Relaxed structures from a DFT study of the aqueous cleavage of the Si-N bond of Si(OH)3-N(SiH3)2 (a cluster model of silicon nitride) by NH2O⁻; 3 further explicit waters

They can include metastable forms and fragments. Learned potentials proposed many of the starting structures.

The reactants' complex (17 H, 2 N, 7 O and 3 Si atoms, charge -1, singlet), relaxed in B3LYP-D4 in a continuum of water:
29
pbc="F F F"
O 0.616 0.104 -0.722
Si -0.038 -0.333 0.675
O -0.124 -1.983 0.764
O 0.76 0.24 2
N -1.651 0.303 0.907
Si -2.957 -0.317 -0.054
Si -1.946 1.557 2.069
O 0.865 -1.803 -2.486
N 0.492 -2.956 -1.731
O 3.443 0.689 1.755
O 3.019 1.117 -0.887
O -0.707 1.951 -2.107
H 0.776 -1.04 -1.829
H 0.093 -2.44 -0.103
H 1.74 0.362 1.944
H -2.405 -1.143 -1.155
H -3.888 -1.164 0.74
H -3.761 0.786 -0.641
H -1.743 1.112 3.471
H -1.1 2.755 1.838
H -3.371 1.962 1.929
H 1.275 -3.613 -1.802
H -0.288 -3.391 -2.234
H 3.411 0.869 0.778
H 3.985 -0.109 1.848
H 2.917 2.058 -1.093
H 2.078 0.751 -0.84
H -0.224 1.263 -1.563
H -1.27 2.414 -1.47

The products' complex (17 H, 2 N, 7 O and 3 Si atoms, charge -1, singlet), relaxed in B3LYP-D4 in a continuum of water:
29
pbc="F F F"
O 1.852 -2.006 2.001
Si 1.458 -0.547 1.339
O 2.623 0.467 1.923
O 1.294 -0.536 -0.236
N -1.507 -0.343 -0.838
Si -2.042 0.893 -1.908
Si -2.386 -1.585 -0.031
O 0.006 -0.175 2.119
N -0.502 1.145 1.85
O 1.245 -2.807 -1.607
O 1.545 2.885 0.955
O 1.631 1.7 -1.582
H 1.578 -2.795 1.51
H 2.486 1.404 1.658
H -0.484 -0.378 -0.661
H -1.367 0.819 -3.231
H -1.791 2.257 -1.368
H -3.505 0.733 -2.106
H -2.896 -1.184 1.31
H -3.569 -1.975 -0.843
H -1.504 -2.764 0.158
H -0.949 1.427 2.726
H -1.26 1.008 1.172
H 1.253 -1.954 -1.083
H 0.388 -3.207 -1.403
H 0.741 2.392 1.268
H 1.615 2.632 0.006
H 1.538 0.818 -1.104
H 2.508 1.676 -1.991

An intermediate (17 H, 2 N, 7 O and 3 Si atoms, charge -1, singlet), relaxed in B3LYP-D4 in a continuum of water:
29
pbc="F F F"
O 0.946 -0.061 2.105
Si 0.9 0.222 0.38
O 2.545 -0.132 0.236
O 0.457 1.842 0.55
N -0.325 -1.022 0.165
Si -0.455 -2.332 1.29
Si -1.363 -0.9 -1.222
O 0.794 0.422 -1.492
N 0.719 1.738 -2.028
O 2.069 -1.221 -3.182
O -1.12 0.869 3.653
O -2.092 2.316 1.402
H -0.363 0.504 3.131
H 2.868 -0.058 -0.672
H -2.672 1.773 0.847
H 0.866 -2.907 1.645
H -1.183 -2.014 2.545
H -1.225 -3.422 0.627
H -0.859 -1.501 -2.484
H -2.586 -1.694 -0.888
H -1.864 0.472 -1.487
H -0.063 1.733 -2.69
H 1.567 1.882 -2.585
H 1.572 -0.637 -2.548
H 1.403 -1.846 -3.505
H -1.608 1.392 2.984
H 1.781 0.185 2.525
H -1.18 2.146 1.054
H 0.474 2.254 -0.354
